Relaxed structures: Ra2LaSbO6

A uniaxial stress strained Ra2LaSbO6 along [11-20]. Positive strain is tensile. Indices refer to the conventional cell of the ordered crystal (R-3). On the cubic axes of the simpler crystal in which O and Sb aren't told apart, [11-20] is of the type <110>. The atoms and the rest of the lattice relaxed, so that the only stress is the imposed one.

Ra2LaSbO6 (R-3), -1.5% uniaxial strain along [11-20], relaxed in PBEsol:
{"group": "P-1", "cell": {"a": 6.058, "b": 6.135, "c": 6.148, "alpha": 90.38, "beta": 119.51, "gamma": 119.56}, "sites": [["La", "1a", 0, 0, 0], ["O", "2i", 0.0194, 0.7317, 0.2707], ["O", "2i", 0.0261, 0.2724, 0.2916], ["O", "2i", 0.4615, 0.7312, 0.75], ["Ra", "2i", 0.4988, 0.2515, 0.7476], ["Sb", "1g", 0, 0.5, 0.5]]}

Ra2LaSbO6 (R-3), -0.75% uniaxial strain along [11-20], relaxed in PBEsol:
{"group": "P-1", "cell": {"a": 6.104, "b": 6.136, "c": 6.148, "alpha": 60.21, "beta": 60.24, "gamma": 60.19}, "sites": [["La", "1a", 0, 0, 0], ["O", "2i", 0.2503, 0.7315, 0.7296], ["O", "2i", 0.2673, 0.2711, 0.7092], ["O", "2i", 0.2891, 0.7313, 0.2496], ["Ra", "2i", 0.2495, 0.2505, 0.2514], ["Sb", "1h", 0.5, 0.5, 0.5]]}

Ra2LaSbO6 (R-3), +0.75% uniaxial strain along [11-20], relaxed in PBEsol:
{"group": "P-1", "cell": {"a": 6.117, "b": 6.141, "c": 6.143, "alpha": 60.59, "beta": 60.24, "gamma": 60.24}, "sites": [["La", "1a", 0, 0, 0], ["O", "2i", 0.248, 0.2908, 0.7299], ["O", "2i", 0.2696, 0.7526, 0.7089], ["O", "2i", 0.2892, 0.7275, 0.2499], ["Ra", "2i", 0.2491, 0.2509, 0.2519], ["Sb", "1h", 0.5, 0.5, 0.5]]}

Ra2LaSbO6 (R-3), +1.5% uniaxial strain along [11-20], relaxed in PBEsol:
{"group": "P-1", "cell": {"a": 6.096, "b": 6.143, "c": 6.147, "alpha": 61.05, "beta": 60.36, "gamma": 60.36}, "sites": [["La", "1a", 0, 0, 0], ["O", "2i", 0.2473, 0.2915, 0.7301], ["O", "2i", 0.2692, 0.7541, 0.7075], ["O", "2i", 0.2884, 0.7248, 0.2509], ["Ra", "2i", 0.2481, 0.2515, 0.2535], ["Sb", "1h", 0.5, 0.5, 0.5]]}

Ra2LaSbO6 (R-3), +1.5% uniaxial strain along [11-20], other dimensions held, relaxed in PBEsol:
{"group": "P-1", "cell": {"a": 6.139, "b": 6.163, "c": 6.163, "alpha": 60.86, "beta": 60.24, "gamma": 60.24}, "sites": [["La", "1a", 0, 0, 0], ["O", "2i", 0.249, 0.2903, 0.73], ["O", "2i", 0.2695, 0.7524, 0.709], ["O", "2i", 0.2881, 0.7261, 0.2515], ["Ra", "2i", 0.2486, 0.2513, 0.2527], ["Sb", "1h", 0.5, 0.5, 0.5]]}
